Relaxed structures: Fm-3m LiF(100) on C2/c Bi2Ti4O11(201)

9 cells of LiF(100) on 1 of Bi2Ti4O11(201), with [001] along [010]; the film is strained by −4.2% and −4.9% in the plane and +3.6% along its normal. The learned potential PET-MAD placed the film on the substrate, for up to three pairs of terminations. DFT then relaxed up to 6 Å on each side of the interface, with the rest of the substrate held and the rest of the film rigid, and the same atoms of each slab alone.

The interface (12 Bi, 81 F, 81 Li, 66 O and 24 Ti atoms), relaxed in r2SCAN+rVV10:
264
Lattice="3.8013 0 0 -1.9007 16.9789 0 0 0 50.4" pbc="T T F"
O 1.039 8.762 6.642
O 0.832 5.458 6.984
O 2.95 2.731 7.202
Bi 2.428 6.795 7.43
O 0.972 0.592 7.535
O 0.972 15.92 7.733
Ti 2.848 1.046 7.803
O -0.942 13.766 7.872
Ti 0.95 9.566 8.135
O 0.964 11.685 8.082
Ti -0.928 15.61 8.116
O -0.938 10.029 8.288
Bi 0.633 3.938 8.41
Ti -0.927 11.996 8.384
O 1.065 7.737 8.928
O 2.796 5.229 9.1
O 2.863 1.435 9.548
O -0.937 15.756 9.891
O -0.925 12.198 10.238
O 0.937 9.732 10.452
Ti 1.031 7.785 10.83
O 2.89 7.485 10.929
Bi 1.087 13.607 10.949
O 0.971 5.797 11.056
Ti 2.851 1.787 11.334
O 2.93 3.57 11.29
Ti 2.863 5.486 11.257
O 0.957 1.392 11.562
Ti -0.908 16.428 11.672
O 0.963 16.628 11.715
Bi -0.566 10.486 11.757
O -0.998 14.463 12.094
O 0.98 11.989 12.303
O 0.948 8.345 12.678
O 2.854 5.595 13.089
O 2.821 1.951 13.464
O -0.902 16.456 13.673
Bi 0.695 3.305 14.009
O 0.937 14.225 14.089
Ti -0.98 14.517 14.107
O -0.958 12.525 14.245
Ti 0.951 8.494 14.484
O 0.862 10.343 14.487
Ti 0.951 12.193 14.491
O 2.843 8.162 14.729
Ti 2.821 6.17 14.867
O 0.937 6.462 14.885
Bi 2.595 0.403 14.965
O 2.899 4.231 15.302
O 0.921 1.757 15.51
O -0.948 15.092 15.885
O 0.948 12.342 16.297
O 0.98 8.698 16.671
O 2.803 6.224 16.88
Bi -0.695 10.052 17.216
O 0.963 3.993 17.296
Ti 2.881 4.285 17.314
O 2.859 2.293 17.452
O 1.038 0.112 17.694
Ti 0.95 1.961 17.698
Ti -0.951 15.241 17.691
O 0.958 14.909 17.937
Ti 0.98 12.917 18.074
O -0.937 13.209 18.092
Bi 1.206 7.149 18.173
O 0.902 10.978 18.509
O -0.921 8.504 18.717
O 2.848 4.86 19.092
O 0.953 2.11 19.504
O -0.98 15.445 19.878
O 0.955 12.998 20.096
O -0.976 10.811 20.482
Ti 0.895 11.025 20.539
Bi 0.616 16.889 20.48
O 0.931 9.076 20.637
Ti 2.846 4.997 20.902
O 2.757 6.896 20.896
Ti -0.963 8.704 20.867
O 0.934 4.69 21.104
O 2.819 2.993 21.243
Ti 0.896 2.705 21.292
Bi -1.161 13.845 21.273
O 0.96 0.744 21.719
O 0.923 15.245 22.004
O 0.938 11.628 22.333
O -0.972 9.021 22.655
O 2.892 5.23 23.011
O 0.843 2.785 23.214
Bi 1.242 6.581 23.565
O 2.828 0.435 23.747
Ti 0.939 0.903 23.892
Ti 0.912 15.445 23.944
Ti 0.933 11.759 24.134
O 0.944 13.617 24.236
O -0.974 15.773 24.159
Ti -0.941 9.346 24.449
O -0.968 11.438 24.452
Bi 3.244 3.75 24.626
O 0.933 9.72 24.61
O 2.776 7.558 24.856
O 1.014 5.132 25.056
O 0.877 1.645 25.419
F 0.92 15.579 26.042
Li -0.983 15.509 26.292
F 0.927 11.749 26.391
F -0.97 9.66 26.601
Li -0.974 11.694 26.66
Li 0.923 13.633 26.711
Li 2.814 7.483 26.84
F -0.978 13.697 26.825
Li 0.93 9.545 26.906
Li 0.924 5.665 27.011
F 0.912 7.66 27.108
Li 2.814 0.168 27.343
Li 0.906 1.929 27.309
F 2.818 5.677 27.278
F 0.876 3.823 27.438
F 2.8 1.982 27.49
F -0.987 16.901 27.465
Li 2.771 3.833 27.648
Li -0.985 13.496 28.744
F -0.984 11.576 28.849
F 0.916 13.463 28.786
F 0.917 9.712 28.922
Li 0.911 7.717 29.043
Li 0.916 11.604 29.143
F 2.813 7.793 29.228
Li -0.984 9.668 29.163
Li 2.811 5.859 29.28
Li 0.91 0.059 29.368
F 2.811 0.051 29.399
Li 2.806 1.976 29.437
Li 0.895 3.919 29.429
F 0.91 5.851 29.361
F 0.905 1.982 29.46
F 2.798 3.926 29.477
F -0.988 15.155 29.515
Li 0.912 15.186 29.541
F -0.99 9.672 31.247
F 0.911 11.511 31.182
Li 2.81 7.733 31.267
Li -0.99 11.519 31.347
Li 2.81 0.15 31.442
Li 0.907 2.037 31.424
F 0.905 3.95 31.444
Li 2.805 3.955 31.438
Li 0.909 5.862 31.355
F 2.809 5.869 31.401
F 0.91 7.783 31.363
Li 0.911 9.611 31.353
Li -0.991 15.219 31.426
F 0.909 0.126 31.457
F 2.808 2.031 31.45
F -0.991 13.326 31.474
Li 0.91 13.358 31.514
F 0.91 15.2 31.456
Li 0.908 0.167 33.467
F 2.809 0.167 33.467
F 0.908 2.054 33.467
Li 2.809 2.054 33.467
Li 0.908 3.94 33.467
F 2.809 3.94 33.467
F 0.908 5.827 33.467
Li 2.809 5.827 33.467
Li 0.908 7.713 33.467
F 2.809 7.713 33.467
Li -0.992 9.6 33.467
F 0.908 9.6 33.467
F -0.992 11.487 33.467
Li 0.908 11.487 33.467
Li -0.992 13.373 33.467
F 0.908 13.373 33.467
F -0.992 15.26 33.467
Li 0.908 15.26 33.467
F 0.908 0.167 35.521
Li 2.809 0.167 35.521
Li 0.908 2.054 35.521
F 2.809 2.054 35.521
F 0.908 3.94 35.521
Li 2.809 3.94 35.521
Li 0.908 5.827 35.521
F 2.809 5.827 35.521
F 0.908 7.713 35.521
Li 2.809 7.713 35.521
F -0.992 9.6 35.521
Li 0.908 9.6 35.521
Li -0.992 11.487 35.521
F 0.908 11.487 35.521
F -0.992 13.373 35.521
Li 0.908 13.373 35.521
Li -0.992 15.26 35.521
F 0.908 15.26 35.521
Li 0.908 0.167 37.576
F 2.809 0.167 37.576
F 0.908 2.054 37.576
Li 2.809 2.054 37.576
Li 0.908 3.94 37.576
F 2.809 3.94 37.576
F 0.908 5.827 37.576
Li 2.809 5.827 37.576
Li 0.908 7.713 37.576
F 2.809 7.713 37.576
Li -0.992 9.6 37.576
F 0.908 9.6 37.576
F -0.992 11.487 37.576
Li 0.908 11.487 37.576
Li -0.992 13.373 37.576
F 0.908 13.373 37.576
F -0.992 15.26 37.576
Li 0.908 15.26 37.576
F 0.908 0.167 39.63
Li 2.809 0.167 39.63
Li 0.908 2.054 39.63
F 2.809 2.054 39.63
F 0.908 3.94 39.63
Li 2.809 3.94 39.63
Li 0.908 5.827 39.63
F 2.809 5.827 39.63
F 0.908 7.713 39.63
Li 2.809 7.713 39.63
F -0.992 9.6 39.63
Li 0.908 9.6 39.63
Li -0.992 11.487 39.63
F 0.908 11.487 39.63
F -0.992 13.373 39.63
Li 0.908 13.373 39.63
Li -0.992 15.26 39.63
F 0.908 15.26 39.63
Li 0.911 0.166 41.696
F 2.811 0.167 41.694
F 0.911 2.054 41.694
Li 2.812 2.053 41.696
Li 0.911 3.939 41.696
F 2.811 3.94 41.694
F 0.911 5.827 41.694
Li 2.812 5.826 41.696
Li 0.911 7.712 41.696
F 2.811 7.713 41.694
Li -0.99 9.599 41.696
F 0.911 9.6 41.694
F -0.99 11.486 41.694
Li 0.911 11.485 41.696
Li -0.99 13.372 41.696
F 0.911 13.373 41.694
F -0.99 15.26 41.694
Li 0.911 15.258 41.696
Li 2.812 0.165 43.699
Li 0.912 2.051 43.699
Li 2.812 3.938 43.699
Li 0.912 5.824 43.699
Li 2.812 7.711 43.699
Li 0.912 9.597 43.699
Li -0.989 11.484 43.699
Li 0.912 13.37 43.699
Li -0.989 15.257 43.699
F 0.912 0.167 43.782
F 2.812 2.054 43.782
F 0.912 3.94 43.782
F 2.812 5.827 43.782
F 0.912 7.713 43.782
F -0.989 9.6 43.782
F 0.912 11.487 43.782
F -0.989 13.373 43.782
F 0.911 15.26 43.782

The strained slab of Fm-3m LiF(100) alone (81 F and 81 Li atoms), relaxed in r2SCAN+rVV10:
162
Lattice="3.8013 0 0 -1.9007 16.9789 0 0 0 30.24" pbc="T T F"
F 0.908 0.171 6.878
Li 2.809 0.171 6.936
Li 0.908 2.057 6.935
F 2.809 2.057 6.877
F 0.908 3.943 6.877
Li 2.809 3.943 6.936
Li 0.908 5.83 6.935
F 2.808 5.83 6.878
F 0.908 7.717 6.878
Li 2.809 7.716 6.936
F -0.993 9.603 6.878
Li 0.908 9.604 6.935
Li -0.993 11.49 6.935
F 0.908 11.49 6.878
F -0.993 13.376 6.876
Li 0.908 13.376 6.935
Li -0.993 15.262 6.936
F 0.908 15.263 6.879
Li 0.907 0.171 8.942
Li 2.808 2.057 8.943
Li 0.908 3.944 8.944
Li 2.808 5.83 8.943
Li 0.907 7.717 8.941
Li -0.994 9.604 8.941
Li 0.907 11.49 8.942
Li -0.994 13.376 8.947
Li 0.907 15.263 8.939
F 2.808 0.171 8.953
F 0.907 2.058 8.954
F 2.808 3.944 8.953
F 0.907 5.83 8.953
F 2.808 7.717 8.953
F 0.907 9.604 8.953
F -0.994 11.49 8.953
F 0.907 13.377 8.953
F -0.994 15.263 8.954
F 0.906 0.172 11.01
Li 2.807 0.171 11.012
Li 0.906 2.058 11.009
F 2.807 2.058 11.01
F 0.906 3.945 11.01
Li 2.807 3.944 11.011
Li 0.906 5.831 11.01
F 2.807 5.831 11.01
F 0.906 7.718 11.01
Li 2.807 7.718 11.01
F -0.995 9.604 11.01
Li 0.906 9.604 11.009
Li -0.995 11.49 11.011
F 0.906 11.491 11.011
F -0.995 13.377 11.01
Li 0.906 13.378 11.012
Li -0.995 15.264 11.007
F 0.906 15.264 11.011
Li 0.905 0.172 13.066
F 2.806 0.172 13.066
F 0.905 2.059 13.066
Li 2.806 2.059 13.066
Li 0.905 3.945 13.066
F 2.806 3.945 13.066
F 0.905 5.832 13.066
Li 2.806 5.832 13.066
Li 0.905 7.718 13.066
F 2.806 7.718 13.066
Li -0.995 9.605 13.066
F 0.905 9.605 13.066
F -0.996 11.492 13.066
Li 0.905 11.492 13.066
Li -0.996 13.378 13.066
F 0.905 13.378 13.066
F -0.996 15.265 13.066
Li 0.905 15.265 13.066
F 0.905 0.172 15.121
Li 2.806 0.172 15.121
Li 0.905 2.059 15.121
F 2.806 2.059 15.121
F 0.905 3.945 15.121
Li 2.806 3.945 15.121
Li 0.905 5.832 15.121
F 2.806 5.832 15.121
F 0.905 7.718 15.121
Li 2.806 7.718 15.121
F -0.995 9.605 15.121
Li 0.905 9.605 15.121
Li -0.996 11.492 15.121
F 0.905 11.492 15.121
F -0.996 13.378 15.121
Li 0.905 13.378 15.121
Li -0.996 15.265 15.121
F 0.905 15.265 15.121
Li 0.905 0.172 17.176
F 2.806 0.172 17.176
F 0.905 2.059 17.176
Li 2.806 2.059 17.176
Li 0.905 3.945 17.176
F 2.806 3.945 17.176
F 0.905 5.832 17.176
Li 2.806 5.832 17.176
Li 0.905 7.718 17.176
F 2.806 7.718 17.176
Li -0.995 9.605 17.176
F 0.905 9.605 17.176
F -0.996 11.492 17.176
Li 0.905 11.492 17.176
Li -0.996 13.378 17.176
F 0.905 13.378 17.176
F -0.996 15.265 17.176
Li 0.905 15.265 17.176
F 0.905 0.172 19.23
Li 2.806 0.172 19.23
Li 0.905 2.059 19.23
F 2.806 2.059 19.23
F 0.905 3.945 19.23
Li 2.806 3.945 19.23
Li 0.905 5.832 19.23
F 2.806 5.832 19.23
F 0.905 7.718 19.23
Li 2.806 7.718 19.23
F -0.995 9.605 19.23
Li 0.905 9.605 19.23
Li -0.996 11.492 19.23
F 0.905 11.492 19.23
F -0.996 13.378 19.23
Li 0.905 13.378 19.23
Li -0.996 15.265 19.23
F 0.905 15.265 19.23
Li 0.908 0.171 21.296
F 2.808 0.172 21.294
F 0.908 2.059 21.294
Li 2.809 2.058 21.296
Li 0.908 3.944 21.296
F 2.808 3.945 21.294
F 0.907 5.832 21.294
Li 2.809 5.831 21.296
Li 0.908 7.717 21.296
F 2.808 7.718 21.294
Li -0.993 9.604 21.296
F 0.907 9.605 21.294
F -0.993 11.492 21.294
Li 0.908 11.49 21.296
Li -0.993 13.377 21.296
F 0.908 13.378 21.294
F -0.993 15.265 21.294
Li 0.908 15.264 21.296
Li 2.809 0.17 23.298
Li 0.908 2.056 23.298
Li 2.809 3.943 23.298
Li 0.908 5.829 23.298
Li 2.809 7.716 23.298
Li 0.908 9.602 23.298
Li -0.992 11.489 23.298
Li 0.908 13.376 23.298
Li -0.992 15.262 23.298
F 0.908 0.172 23.381
F 2.809 2.059 23.381
F 0.908 3.945 23.381
F 2.809 5.832 23.381
F 0.908 7.718 23.381
F -0.992 9.605 23.381
F 0.908 11.492 23.381
F -0.992 13.378 23.381
F 0.908 15.265 23.381
